Relaxed structures: Sn(100) on NaCl(001) (rock salt structure)

The metal film is strained to fit the substrate, and the learned potential PET-MAD placed it. DFT then relaxed the substrate's upper half and the film's two nearest planes, with the rest of the film rigid.

The strained film alone (40 Sn atoms), relaxed in r2SCAN+rVV10:
40
Lattice="3.9366 7.8732 0 -7.8732 7.8732 0 0 0 29.2271" pbc="T T F"
Sn -5.548 5.629 14.842
Sn 2.386 9.135 14.838
Sn 0.734 4.075 14.869
Sn -2.351 4.407 14.854
Sn -0.048 7.236 14.87
Sn -3.144 7.565 14.877
Sn -6.343 8.779 14.858
Sn -0.83 10.371 14.86
Sn -3.922 10.719 14.88
Sn -4.697 13.864 14.851
Sn -1.621 1.704 17.757
Sn 0.805 3.625 17.791
Sn -2.409 4.862 17.772
Sn 3.102 6.426 17.77
Sn 0.017 6.769 17.789
Sn -3.196 8.013 17.799
Sn -6.282 8.355 17.775
Sn -0.772 9.923 17.774
Sn -3.985 11.158 17.799
Sn -1.562 13.081 17.758
Sn -2.28 4.241 20.753
Sn 0.673 4.241 20.753
Sn -5.626 5.816 20.753
Sn -3.067 7.391 20.753
Sn -0.114 7.391 20.753
Sn -6.413 8.965 20.753
Sn 2.444 8.965 20.753
Sn -3.854 10.54 20.753
Sn -0.902 10.54 20.753
Sn -4.642 13.689 20.753
Sn -1.689 1.88 23.687
Sn 0.87 3.454 23.687
Sn -2.476 5.029 23.687
Sn 0.082 6.603 23.687
Sn 3.035 6.603 23.687
Sn -6.216 8.178 23.687
Sn -3.264 8.178 23.687
Sn -0.705 9.753 23.687
Sn -4.051 11.327 23.687
Sn -1.492 12.902 23.687

The substrate's slab alone (18 Cl and 18 Na atoms), relaxed in r2SCAN+rVV10:
36
Lattice="3.9366 7.8732 0 -7.8732 7.8732 0 0 0 29.2271" pbc="T T F"
Cl -3.935 3.937 5.5
Cl 0.001 3.937 5.5
Cl -7.872 7.873 5.5
Cl -3.935 7.873 5.5
Cl 0.001 7.873 5.5
Cl -3.935 11.81 5.5
Na -1.966 1.969 5.595
Na -5.903 5.905 5.595
Na -1.966 5.905 5.595
Na 1.97 5.905 5.595
Na -5.903 9.842 5.595
Na -1.966 9.842 5.595
Na 0 0 8.342
Cl -1.968 1.968 8.342
Na -3.937 3.937 8.342
Na 0 3.937 8.342
Cl -5.905 5.905 8.342
Cl -1.968 5.905 8.342
Cl 1.968 5.905 8.342
Na -3.937 7.873 8.342
Na 0 7.873 8.342
Cl -5.905 9.841 8.342
Cl -1.968 9.841 8.342
Na -3.937 11.81 8.342
Na -1.956 1.976 11.089
Na -5.893 5.913 11.089
Na -1.956 5.913 11.089
Na 1.98 5.913 11.089
Na -5.893 9.849 11.089
Na -1.956 9.849 11.089
Cl -3.926 3.943 11.181
Cl 0.01 3.943 11.181
Cl -7.863 7.88 11.181
Cl -3.926 7.88 11.181
Cl 0.01 7.88 11.181
Cl -3.926 11.816 11.181

The strained film alone (40 Sn atoms), relaxed in r2SCAN+rVV10:
40
Lattice="3.9366 7.8732 0 -7.8732 7.8732 0 0 0 29.2271" pbc="T T F"
Sn 0.91 3.881 13.381
Sn -2.202 4.295 13.38
Sn -5.388 5.456 13.381
Sn 0.123 7.03 13.381
Sn -2.99 7.444 13.38
Sn -6.175 8.605 13.381
Sn 2.522 9.019 13.38
Sn -0.664 10.18 13.381
Sn -3.777 10.594 13.38
Sn -4.564 13.743 13.38
Sn -1.463 1.549 16.289
Sn 0.962 3.472 16.288
Sn -2.25 4.698 16.289
Sn 0.175 6.621 16.288
Sn -3.038 7.848 16.289
Sn -6.124 8.196 16.288
Sn -0.613 9.771 16.288
Sn -3.825 10.997 16.289
Sn -1.4 12.92 16.288
Sn -4.612 14.146 16.289
Sn -2.124 4.083 19.255
Sn 0.828 4.083 19.255
Sn -5.47 5.658 19.255
Sn -2.912 7.232 19.255
Sn 0.041 7.232 19.255
Sn -6.258 8.807 19.255
Sn 2.6 8.807 19.255
Sn -3.699 10.382 19.255
Sn -0.746 10.382 19.255
Sn -4.486 13.531 19.255
Sn -1.534 1.721 22.188
Sn 1.025 3.296 22.188
Sn -2.321 4.87 22.188
Sn 0.238 6.445 22.188
Sn 3.19 6.445 22.188
Sn -6.061 8.02 22.188
Sn -3.108 8.02 22.188
Sn -0.55 9.594 22.188
Sn -3.896 11.169 22.188
Sn -1.337 12.743 22.188
